Relaxed structures from a DFT study of the aqueous equilibrium [Hf(OH)2(H2O)6]²⁺ + NH3 ⇌ [Hf(NH3)(OH)2(H2O)5]²⁺ + H2O

They can include metastable forms and fragments. Learned potentials proposed many of the starting structures.

A dissolved species (13 H, 1 Hf, 1 N and 6 O atoms, charge +2, singlet), relaxed in B3LYP-D4 in a continuum of water:
21
pbc="F F F"
Hf 0.155 -0.261 -0.066
N 2.027 -0.728 1.24
H 2.789 -0.06 1.087
H 2.398 -1.654 1.007
H 1.839 -0.734 2.248
O 0.781 1.659 0.958
O -1.355 -1.11 -1.57
O -1.749 0.432 0.982
O -0.36 -2.062 0.649
O -0.513 1.539 -1.383
O 1.488 -0.504 -1.515
H 0.869 1.737 1.923
H -0.192 1.562 -2.3
H -2.069 1.347 0.912
H 0.03 -2.499 1.418
H 1.349 -0.406 -2.467
H -1.878 -1.862 -1.246
H 0.339 2.468 0.649
H -1.449 1.799 -1.413
H -1.969 -0.522 -2.041
H -2.531 -0.141 0.928

A dissolved species (15 H, 1 Hf, 1 N and 7 O atoms, charge +2, singlet), relaxed in B3LYP-D4 in a continuum of water:
24
pbc="F F F"
Hf 0.026 0.284 -0.174
N 0.017 2.145 1.257
H 0.663 2.063 2.045
H -0.913 2.329 1.642
H 0.288 2.982 0.735
O 1.77 0.002 1.482
O 0.039 -0.351 -2.431
O 1.715 1.109 -0.899
O -0.922 -0.407 1.805
O -1.346 1.557 -0.926
O 0.831 -1.875 -0.265
O -1.863 -1.122 -0.532
H 1.817 -0.801 2.025
H 2.645 0.1 1.072
H -0.607 -1.007 -2.739
H 0.899 -0.622 -2.793
H 1.698 1.557 -1.756
H -1.515 -1.175 1.767
H -0.501 -0.405 2.68
H -1.789 1.337 -1.757
H 0.532 -2.483 -0.96
H 0.903 -2.399 0.55
H -1.786 -2.057 -0.78
H -2.602 -0.761 -1.048

A dissolved species (11 H, 1 Hf, 1 N and 5 O atoms, charge +2, singlet), relaxed in B3LYP-D4 in a continuum of water:
18
pbc="F F F"
Hf -0.331 -0.393 0.09
N -0.335 1.225 1.724
H -1.053 1.041 2.434
H 0.56 1.287 2.219
H -0.53 2.16 1.35
O 0.013 -1.832 1.323
O 0.046 -1.683 -1.699
O 1.883 0.069 0.067
O -0.227 1.28 -1.418
O -2.251 -0.333 -0.066
H -1 1.81 -1.671
H -3.205 -0.237 -0.132
H 0.199 -2.55 1.934
H 0.7 -2.403 -1.673
H 2.541 -0.572 0.381
H 2.341 0.697 -0.515
H 0.084 -1.293 -2.589
H 0.565 1.728 -1.758

A dissolved species (13 H, 1 Hf, 1 N and 6 O atoms, charge +2, singlet), relaxed in B3LYP-D4 in a continuum of water:
21
pbc="F F F"
Hf 0.146 -0.318 -0.167
N 1.765 -0.658 1.483
H 2.532 0.02 1.454
H 2.192 -1.584 1.385
H 1.376 -0.62 2.432
O 0.895 1.713 0.576
O -1.472 -1.139 -1.566
O -1.536 0.42 1.141
O -0.278 -2.192 0.421
O -0.614 1.421 -1.539
O 1.549 -0.542 -1.519
H 0.96 1.958 1.514
H -1.542 1.702 -1.459
H -2.35 -0.099 1.254
H 0.116 -2.669 1.164
H 2.025 -0.006 -2.166
H -1.899 -1.959 -1.267
H 0.499 2.472 0.114
H -0.443 1.322 -2.491
H -2.147 -0.598 -2.006
H -1.773 1.357 1.241

A dissolved species with 12 outer waters (37 H, 1 Hf, 1 N and 18 O atoms, charge +2, singlet), relaxed in B3LYP-D4 in a continuum of water:
57
pbc="F F F"
Hf 0.965 -0.788 -0.765
N 2.81 -1.14 0.647
H 3.608 -0.558 0.38
H 3.129 -2.112 0.636
H 2.598 -0.915 1.623
O 1.824 1.2 -0.079
O -0.884 -1.522 -1.918
O -0.606 -0.021 0.638
O 0.537 -2.609 0.076
O 0.3 0.883 -2.183
O 2.15 -1.299 -2.246
H 1.73 1.494 0.882
H -0.381 1.531 -1.863
H -1.523 -0.423 0.636
H 0.888 -2.864 0.955
H 2.246 -1.114 -3.206
H -1.336 -2.289 -1.501
H 1.54 1.949 -0.626
H 0.041 0.641 -3.107
H -1.603 -0.848 -2.034
H -0.738 0.946 0.811
O -1.117 2.518 1.426
H -0.272 2.523 1.927
H -1.808 2.115 2.004
O -3.086 -0.964 0.592
H -2.872 -1.91 0.422
H -3.263 -0.58 -0.297
O -1.615 2.548 -1.262
H -1.457 2.679 -0.297
H -1.738 3.428 -1.648
O -2.968 0.237 -1.9
H -3.623 0.33 -2.608
H -2.618 1.141 -1.723
O 1.426 1.931 2.413
H 1.218 1.089 2.877
H 2.148 2.373 2.922
O 3.435 3.153 3.824
H 4.189 3.413 3.271
H 3.15 3.977 4.25
O -0.358 0.232 -4.741
H -1.046 -0.45 -4.812
H -0.659 0.959 -5.308
O 0.481 -0.58 3.186
H -0.199 -0.512 3.874
H -0.001 -0.482 2.335
O 2.232 -0.784 -4.965
H 1.335 -0.384 -5.008
H 2.837 -0.07 -5.219
O -3.147 1.079 2.611
H -3.172 0.299 2.017
H -3.023 0.714 3.5
O -1.955 -3.369 -0.139
H -0.98 -3.223 0.061
H -2.092 -4.324 -0.218
O 1.409 -3.158 2.713
H 1.076 -2.28 3.014
H 0.839 -3.807 3.151

A dissolved species with 12 outer waters (37 H, 1 Hf, 1 N and 18 O atoms, charge +2, singlet), relaxed in B3LYP-D4 in a continuum of water:
57
pbc="F F F"
Hf 0.968 -0.826 -0.534
N 2.655 -1.054 1.081
H 3.404 -0.36 1.013
H 3.095 -1.972 0.99
H 2.285 -0.999 2.035
O 1.576 1.255 0.051
O 0.313 -2.091 -2.353
O -0.398 -0.34 1.17
O 0.606 -2.7 0.18
O -0.599 0.372 -1.505
O 2.539 -0.694 -1.83
H 1.834 1.469 0.993
H -1.514 0.515 -1.141
H -1.222 -0.89 1.193
H 0.579 -2.819 1.156
H 3.256 -0.073 -1.635
H -0.519 -2.585 -2.171
H 1.024 2.023 -0.257
H -0.62 0.511 -2.493
H 0.181 -1.604 -3.183
H -0.7 0.6 1.269
O -0.456 0.851 -4.102
H -1.099 0.45 -4.706
H 0.432 0.46 -4.332
O -1.488 2.148 1.351
H -2.222 1.81 0.793
H -0.947 2.696 0.737
O 0.439 -2.863 2.983
H 1.061 -3.465 3.417
H 0.641 -1.974 3.356
O 0.084 3.4 -0.567
H 0.528 4.245 -0.402
H -0.236 3.437 -1.508
O -3.037 0.685 -0.416
H -3.82 0.808 -0.972
H -3.14 -0.187 0.035
O -1.669 -3.417 -0.939
H -1.854 -4.365 -1.011
H -0.814 -3.328 -0.425
O -1.188 1.322 4.014
H -2.026 0.901 4.256
H -1.328 1.666 3.104
O 1.998 -0.177 -4.433
H 2.226 -0.419 -3.494
H 2.076 -1 -4.938
O 2.287 1.76 2.567
H 1.921 2.594 2.898
H 1.874 1.057 3.123
O -0.709 3.462 -3.158
H -0.646 2.567 -3.564
H -1.633 3.729 -3.277
O 1.02 -0.282 3.964
H 0.171 0.23 4.028
H 1.347 -0.346 4.875
O -2.744 -1.687 0.878
H -2.52 -2.416 0.248
H -3.268 -2.086 1.59

A dissolved species with 12 outer waters (39 H, 1 Hf, 1 N and 19 O atoms, charge +2, singlet), relaxed in B3LYP-D4 in a continuum of water:
60
pbc="F F F"
Hf 0.465 1.052 0.158
N 0.421 2.751 1.793
H 1.015 2.565 2.604
H -0.525 2.917 2.144
H 0.742 3.63 1.384
O 2.21 0.535 1.716
O 0.609 0.841 -2.152
O 2.166 2.109 -0.426
O -0.454 0.217 2.046
O -0.845 2.494 -0.531
O 1.276 -1.037 -0.281
O -1.365 -0.175 -0.369
H 2.115 -0.367 2.088
H 3.101 0.548 1.291
H -0.095 0.364 -2.657
H 1.466 0.441 -2.439
H 2.111 2.5 -1.309
H -0.732 -0.735 2.082
H -0.054 0.408 2.936
H -0.899 2.515 -1.498
H 0.801 -1.602 -0.945
H 1.485 -1.602 0.506
H -1.477 -1.14 -0.215
H -2.039 0.072 -1.044
O 4.467 0.871 0.173
H 4.635 0.121 -0.417
H 3.715 1.363 -0.249
O -3.563 2.461 -0.412
H -3.877 2.207 0.469
H -2.571 2.486 -0.337
O -1.277 -0.527 -3.555
H -1.333 -0.397 -4.514
H -2.131 -0.211 -3.175
O -3.446 0.286 -2.094
H -3.667 1.072 -1.537
H -3.955 -0.478 -1.742
O -0.998 -2.421 2.257
H -1.583 -2.733 2.964
H -1.41 -2.698 1.401
O 0.596 0.778 4.456
H 1.505 0.442 4.515
H 0.129 0.356 5.194
O -0.033 -2.541 -2.144
H -0.465 -1.912 -2.769
H 0.461 -3.172 -2.689
O 1.713 -2.2 2.103
H 2.261 -2.983 2.262
H 0.781 -2.457 2.298
O 3.015 -0.426 -2.529
H 3.019 -1.15 -3.174
H 2.782 -0.849 -1.682
O -1.945 -2.889 -0.223
H -2.846 -2.738 -0.587
H -1.332 -2.987 -0.986
O -4.484 -2.142 -1.15
H -5.134 -2.12 -0.429
H -4.903 -2.68 -1.842
O 3.415 4.052 1.055
H 2.961 3.338 0.541
H 3.997 3.576 1.666

A dissolved species with 12 outer waters (39 H, 1 Hf, 1 N and 19 O atoms, charge +2, singlet), relaxed in B3LYP-D4 in a continuum of water:
60
pbc="F F F"
Hf 0.945 -0.143 -0.267
N 1.661 1.939 0.619
H 2.302 1.836 1.407
H 0.888 2.531 0.931
H 2.156 2.46 -0.107
O 2.317 -0.561 1.622
O 0.755 -1.037 -2.396
O 2.856 -0.032 -1.008
O -0.218 0.128 1.606
O -0.029 1.399 -1.292
O 1.146 -2.398 0.015
O -1.179 -1.073 -0.465
H 1.953 -1.279 2.189
H 3.246 -0.814 1.4
H -0.145 -0.952 -2.803
H 1.368 -0.59 -3.032
H 3.013 0.069 -1.961
H -1.172 -0.114 1.675
H -0.03 0.749 2.36
H -0.592 1.09 -2.016
H 0.543 -2.966 -0.519
H 1.047 -2.687 0.96
H -1.257 -1.954 -0.89
H -1.932 -0.519 -0.787
O 1.659 2.822 -2.873
H 1.117 3.416 -3.412
H 1.021 2.369 -2.259
O 4.792 -0.948 0.53
H 4.181 -0.624 -0.194
H 5 -1.866 0.3
O -2.552 2.451 2.5
H -2.382 2.633 1.54
H -3.208 3.103 2.788
O 2.531 0.43 -3.83
H 2.775 0.366 -4.765
H 2.245 1.365 -3.667
O -1.426 -2.134 3.804
H -1.979 -1.506 3.288
H -1.997 -2.898 3.973
O -0.102 1.877 3.606
H 0.535 2.6 3.509
H -0.969 2.249 3.316
O -0.845 -3.628 -1.422
H -1.307 -4.403 -1.067
H -0.731 -3.802 -2.37
O -3.167 0.499 -1.441
H -2.956 1.363 -1.012
H -4.091 0.303 -1.224
O -2.06 2.69 -0.165
H -2.129 3.57 -0.566
H -1.208 2.295 -0.513
O -2.818 -0.258 2.265
H -2.909 0.713 2.423
H -3.467 -0.482 1.582
O -1.697 -0.653 -3.555
H -2.302 -0.188 -2.937
H -1.638 -0.079 -4.334
O 0.982 -2.722 2.682
H 1.36 -3.468 3.17
H 0.095 -2.537 3.089
